Relaxed structures: P-3m1 SrMg2Bi2(10-11) on Fm-3m PbTe(100)

2 cells of SrMg2Bi2(10-11) on 4 of PbTe(100), with [1-210] along [011]; the film is strained by +2.7% and −4.0% in the plane and +0.6% along its normal. The learned potential PET-MAD placed the film on the substrate, for up to three pairs of terminations. DFT then relaxed up to 6 Å on each side of the interface, with the rest of the substrate held and the rest of the film rigid, and the same atoms of each slab alone.

The interface (24 Bi, 24 Mg, 28 Pb, 12 Sr and 28 Te atoms), relaxed in r2SCAN+rVV10:
116
Lattice="4.6017 0 0 0 18.4067 0 0 0 56" pbc="T T F"
Te 2.296 2.303 6.899
Te 2.296 6.905 6.899
Te 2.296 11.506 6.899
Te 2.296 16.108 6.899
Pb 4.596 0.011 7.049
Pb 4.596 4.613 7.049
Pb 4.596 9.214 7.049
Pb 4.596 13.816 7.049
Pb 2.304 2.302 10.021
Pb 2.304 6.903 10.021
Pb 2.304 11.505 10.021
Pb 2.304 16.107 10.021
Te 0 4.597 10.12
Te 0 9.199 10.12
Te 0 13.801 10.12
Te 0 18.402 10.12
Pb 0 0 13.414
Te 2.301 2.301 13.414
Pb 0 4.602 13.414
Te 2.301 6.902 13.414
Pb 0 9.203 13.414
Te 2.301 11.504 13.414
Pb 0 13.805 13.414
Te 2.301 16.106 13.414
Te 0 0 16.668
Pb 2.301 2.301 16.668
Te 0 4.602 16.668
Pb 2.301 6.902 16.668
Te 0 9.203 16.668
Pb 2.301 11.504 16.668
Te 0 13.805 16.668
Pb 2.301 16.106 16.668
Pb 0 0 19.921
Te 2.301 2.301 19.921
Pb 0 4.602 19.921
Te 2.301 6.902 19.921
Pb 0 9.203 19.921
Te 2.301 11.504 19.921
Pb 0 13.805 19.921
Te 2.301 16.106 19.921
Pb 2.268 6.894 23.109
Pb 2.351 16.095 23.111
Te 0.035 -0.001 23.159
Pb 2.347 2.332 23.176
Te 4.581 9.203 23.158
Pb 2.272 11.536 23.174
Te 4.598 13.8 23.25
Te 0.019 4.597 23.254
Pb 0.224 0.034 26.331
Te 2.288 6.873 26.291
Pb 4.417 9.237 26.334
Te 2.337 16.07 26.293
Te 2.443 2.292 26.467
Te 2.183 11.494 26.47
Pb 0.187 4.562 26.592
Pb 4.451 13.761 26.597
Mg 1.362 7.313 28.939
Mg 3.306 16.518 28.931
Bi 3.659 8.867 29.666
Bi 1.01 18.07 29.667
Sr 3.33 2.15 29.805
Sr 1.341 11.353 29.808
Bi 1.101 4.63 30.023
Bi 3.572 13.835 30.02
Mg 3.488 6.161 30.978
Mg 1.185 15.367 30.976
Mg 1.118 0.126 32.517
Mg 3.56 9.329 32.517
Bi 3.431 1.69 33.28
Bi 1.247 10.893 33.281
Sr 1.156 4.179 33.537
Sr 3.523 13.383 33.538
Bi 3.489 6.682 33.855
Bi 1.189 15.885 33.855
Mg 1.188 8.252 34.663
Mg 3.489 17.455 34.663
Mg 3.491 2.101 36.174
Mg 1.19 11.305 36.174
Bi 1.19 3.67 36.981
Bi 3.491 12.873 36.981
Sr 3.49 6.164 37.268
Sr 1.189 15.368 37.268
Bi 1.189 8.659 37.556
Bi 3.489 17.863 37.556
Mg 1.188 1.026 38.364
Mg 3.489 10.229 38.364
Mg 1.19 4.079 39.875
Mg 3.491 13.282 39.875
Bi 3.491 5.647 40.681
Bi 1.19 14.851 40.681
Sr 1.189 8.142 40.969
Sr 3.49 17.345 40.969
Bi 1.189 1.434 41.257
Bi 3.489 10.637 41.257
Mg 3.489 3.004 42.065
Mg 1.188 12.207 42.065
Mg 3.491 6.056 43.576
Mg 1.19 15.26 43.576
Bi 1.19 7.625 44.382
Bi 3.491 16.828 44.382
Sr 1.189 0.916 44.67
Sr 3.49 10.12 44.67
Bi 3.49 3.446 44.965
Bi 1.189 12.65 44.965
Mg 1.191 5.043 45.834
Mg 3.492 14.247 45.834
Mg 1.195 8.17 47.254
Mg 3.495 17.373 47.254
Bi 1.194 0.455 48.194
Bi 3.494 9.659 48.194
Sr 3.497 2.906 48.308
Sr 1.196 12.109 48.308
Bi 1.195 5.408 48.761
Bi 3.495 14.611 48.761
Mg 3.495 6.986 49.108
Mg 1.194 16.189 49.108

The strained slab of P-3m1 SrMg2Bi2(10-11) alone (24 Bi, 24 Mg and 12 Sr atoms), relaxed in r2SCAN+rVV10:
60
Lattice="4.6017 0 0 0 18.4067 0 0 0 33.6" pbc="T T F"
Mg 1.191 7.338 6.815
Mg 3.492 16.541 6.815
Bi 3.492 8.911 7.159
Bi 1.192 18.114 7.159
Sr 3.493 2.191 7.646
Sr 1.192 11.394 7.646
Bi 1.192 4.648 7.71
Bi 3.493 13.852 7.71
Mg 3.493 6.133 8.681
Mg 1.192 15.336 8.681
Mg 1.194 0.064 10.102
Mg 3.495 9.267 10.102
Bi 3.495 1.646 10.961
Bi 1.194 10.849 10.961
Sr 1.194 4.176 11.221
Sr 3.495 13.38 11.222
Bi 3.495 6.669 11.545
Bi 1.195 15.872 11.545
Mg 1.194 8.239 12.353
Mg 3.494 17.442 12.353
Mg 3.497 2.088 13.864
Mg 1.196 11.291 13.864
Bi 1.196 3.656 14.67
Bi 3.497 12.86 14.67
Sr 3.496 6.151 14.958
Sr 1.195 15.354 14.958
Bi 1.195 8.646 15.246
Bi 3.495 17.85 15.246
Mg 1.194 1.013 16.054
Mg 3.494 10.216 16.054
Mg 1.196 4.066 17.565
Mg 3.497 13.269 17.565
Bi 3.497 5.634 18.371
Bi 1.196 14.837 18.371
Sr 1.195 8.129 18.659
Sr 3.496 17.332 18.659
Bi 1.195 1.42 18.947
Bi 3.495 10.624 18.947
Mg 3.494 2.99 19.755
Mg 1.194 12.194 19.755
Mg 3.497 6.043 21.265
Mg 1.196 15.247 21.265
Bi 1.196 7.612 22.072
Bi 3.497 16.815 22.072
Sr 1.195 0.903 22.359
Sr 3.496 10.106 22.359
Bi 3.496 3.433 22.655
Bi 1.195 12.636 22.655
Mg 1.197 5.03 23.524
Mg 3.498 14.233 23.524
Mg 1.201 8.156 24.944
Mg 3.501 17.36 24.944
Bi 1.2 0.442 25.884
Bi 3.501 9.645 25.884
Sr 3.503 2.893 25.998
Sr 1.202 12.096 25.998
Bi 1.201 5.394 26.451
Bi 3.501 14.598 26.451
Mg 3.501 6.972 26.798
Mg 1.2 16.176 26.798
